Relaxed surfaces of Zr8Ge8AsSb3Te4 (Cmm2)

Miller indices refer to the conventional cell with roughly a = 10.9 Å, b = 10.9 Å, c = 8.6 Å. A slab's termination, or an adsorbate's site, needn't be the most stable one. Unless it was free, the lattice is the bulk crystal's, which may come from another functional.

A (001) slab (1 As, 8 Ge, 3 Sb, 4 Te and 8 Zr atoms), relaxed in RPBE with the first 8 atoms held:
24
Lattice="7.7599 0 0 -0.0088 7.7599 0 0 0 21.6441" pbc="T T F"
Ge 1.935 0 10.84
Ge 5.825 0 10.84
Ge -0.002 1.935 10.84
Ge 3.876 1.941 10.797
Ge 1.937 3.879 10.797
Ge 5.815 3.881 10.797
Ge -0.006 5.825 10.84
Ge 3.875 5.819 10.797
Te 3.88 0 7.292
Te -0.004 3.88 7.292
As 0 0 7.824
Sb 3.876 3.88 7.76
Zr 1.876 1.878 8.649
Zr 5.882 1.876 8.603
Zr 1.869 5.884 8.603
Zr 5.876 5.882 8.649
Zr 0 0 13.003
Zr 3.88 0 13.031
Zr -0.004 3.88 13.031
Zr 3.876 3.88 12.951
Sb 1.945 1.947 14.042
Sb 5.806 5.813 14.042
Te 5.814 1.944 14.315
Te 1.937 5.816 14.315

A (001) slab with H added as an adsorbate (1 As, 8 Ge, 1 H, 3 Sb, 4 Te and 8 Zr atoms), relaxed in RPBE with the first 16 atoms held:
25
Lattice="7.7599 0 0 -0.0088 7.7599 0 0 0 21.6441" pbc="T T F"
Te 5.814 1.944 6.079
Te 1.937 5.816 6.079
Sb 1.945 1.947 6.353
Sb 5.806 5.813 6.353
Zr 0 0 7.391
Zr 3.88 0 7.363
Zr -0.004 3.88 7.363
Zr 3.876 3.88 7.444
Ge 1.935 0 9.554
Ge 5.825 0 9.554
Ge -0.002 1.935 9.554
Ge 3.876 1.941 9.597
Ge 1.937 3.879 9.597
Ge 5.815 3.881 9.597
Ge -0.006 5.825 9.554
Ge 3.875 5.819 9.597
Zr 1.907 1.909 11.743
Zr 5.844 5.851 11.743
Zr 5.847 1.911 11.777
Zr 1.904 5.849 11.776
As 0 0 12.703
Sb 3.871 3.884 12.752
Te 3.879 -0.001 13.078
Te -0.004 3.881 13.078
H 7.759 0.001 14.24

A (001) slab with H added as an adsorbate (1 As, 8 Ge, 1 H, 3 Sb, 4 Te and 8 Zr atoms), relaxed in RPBE with the first 16 atoms held:
25
Lattice="7.7599 0 0 -0.0088 7.7599 0 0 0 21.6441" pbc="T T F"
Te 3.88 0 6.042
Te -0.004 3.88 6.042
Sb 3.876 3.88 6.51
As 0 0 6.574
Zr 1.876 1.878 7.399
Zr 5.882 1.876 7.353
Zr 1.869 5.884 7.353
Zr 5.876 5.882 7.399
Ge 3.876 1.941 9.547
Ge 1.937 3.879 9.547
Ge 5.815 3.881 9.547
Ge 3.875 5.819 9.547
Ge 1.935 0 9.59
Ge 5.825 0 9.59
Ge -0.002 1.935 9.59
Ge -0.006 5.825 9.59
Zr 3.861 3.866 11.706
Zr 0.02 0.02 11.756
Zr 3.86 0.018 11.764
Zr 0.013 3.86 11.764
Sb 1.948 1.95 12.876
Sb 5.812 5.818 12.888
Te 5.816 1.947 13.047
Te 1.939 5.818 13.047
H 5.788 5.797 14.61

A (001) slab with H added as an adsorbate (1 As, 8 Ge, 1 H, 3 Sb, 4 Te and 8 Zr atoms), relaxed in RPBE with the first 16 atoms held:
25
Lattice="7.7599 0 0 -0.0088 7.7599 0 0 0 21.6441" pbc="T T F"
Te 5.814 1.944 6.079
Te 1.937 5.816 6.079
Sb 1.945 1.947 6.353
Sb 5.806 5.813 6.353
Zr 0 0 7.391
Zr 3.88 0 7.363
Zr -0.004 3.88 7.363
Zr 3.876 3.88 7.444
Ge 1.935 0 9.554
Ge 5.825 0 9.554
Ge -0.002 1.935 9.554
Ge 3.876 1.941 9.597
Ge 1.937 3.879 9.597
Ge 5.815 3.881 9.597
Ge -0.006 5.825 9.554
Ge 3.875 5.819 9.597
Zr 1.882 1.884 11.751
Zr 5.877 1.881 11.783
Zr 1.873 5.88 11.784
Zr 5.869 5.876 11.751
As -0.001 0.001 12.547
Sb 3.875 3.88 12.884
Te 3.88 0.001 13.083
Te -0.005 3.88 13.083
H 3.875 3.881 14.611

A (001) slab with OH added as an adsorbate (1 As, 8 Ge, 1 H, 1 O, 3 Sb, 4 Te and 8 Zr atoms), relaxed in RPBE with the first 16 atoms held:
26
Lattice="7.7599 0 0 -0.0088 7.7599 0 0 0 21.6441" pbc="T T F"
Te 3.88 0 6.042
Te -0.004 3.88 6.042
Sb 3.876 3.88 6.51
As 0 0 6.574
Zr 1.876 1.878 7.399
Zr 5.882 1.876 7.353
Zr 1.869 5.884 7.353
Zr 5.876 5.882 7.399
Ge 3.876 1.941 9.547
Ge 1.937 3.879 9.547
Ge 5.815 3.881 9.547
Ge 3.875 5.819 9.547
Ge 1.935 0 9.59
Ge 5.825 0 9.59
Ge -0.002 1.935 9.59
Ge -0.006 5.825 9.59
Zr 3.9 3.904 11.708
Zr 7.721 3.913 11.765
Zr 3.905 7.725 11.765
Zr 7.721 7.729 11.762
Sb 1.94 1.942 12.791
Sb 5.802 5.809 12.929
Te 5.807 1.941 13.064
Te 1.935 5.81 13.064
O 1.867 1.869 14.832
H 2.502 2.505 15.205

A (001) slab with OH added as an adsorbate (1 As, 8 Ge, 1 H, 1 O, 3 Sb, 4 Te and 8 Zr atoms), relaxed in RPBE with the first 16 atoms held:
26
Lattice="7.7599 0 0 -0.0088 7.7599 0 0 0 21.6441" pbc="T T F"
Te 5.814 1.944 6.079
Te 1.937 5.816 6.079
Sb 1.945 1.947 6.353
Sb 5.806 5.813 6.353
Zr 0 0 7.391
Zr 3.88 0 7.363
Zr -0.004 3.88 7.363
Zr 3.876 3.88 7.444
Ge 1.935 0 9.554
Ge 5.825 0 9.554
Ge -0.002 1.935 9.554
Ge 3.876 1.941 9.597
Ge 1.937 3.879 9.597
Ge 5.815 3.881 9.597
Ge -0.006 5.825 9.554
Ge 3.875 5.819 9.597
Zr 1.877 1.879 11.754
Zr 5.888 1.871 11.783
Zr 1.864 5.89 11.783
Zr 5.876 5.882 11.752
As 0.003 0.003 12.589
Sb 3.875 3.879 12.807
Te 7.754 3.882 13.098
Te 3.873 7.759 13.098
O 3.8 3.805 14.848
H 4.435 4.44 15.223

A (001) slab with OH added as an adsorbate (1 As, 8 Ge, 1 H, 1 O, 3 Sb, 4 Te and 8 Zr atoms), relaxed in RPBE with the first 16 atoms held:
26
Lattice="7.7599 0 0 -0.0088 7.7599 0 0 0 21.6441" pbc="T T F"
Te 5.814 1.944 6.079
Te 1.937 5.816 6.079
Sb 1.945 1.947 6.353
Sb 5.806 5.813 6.353
Zr 0 0 7.391
Zr 3.88 0 7.363
Zr -0.004 3.88 7.363
Zr 3.876 3.88 7.444
Ge 1.935 0 9.554
Ge 5.825 0 9.554
Ge -0.002 1.935 9.554
Ge 3.876 1.941 9.597
Ge 1.937 3.879 9.597
Ge 5.815 3.881 9.597
Ge -0.006 5.825 9.554
Ge 3.875 5.819 9.597
Zr 1.918 1.916 11.743
Zr 5.837 5.846 11.748
Zr 5.838 1.918 11.775
Zr 1.909 5.846 11.78
As -0.001 0.004 12.624
Sb 3.876 3.881 12.812
Te 3.88 0.004 13.084
Te -0.004 3.875 13.087
O 0.007 7.618 14.499
H 7.693 0.752 14.876
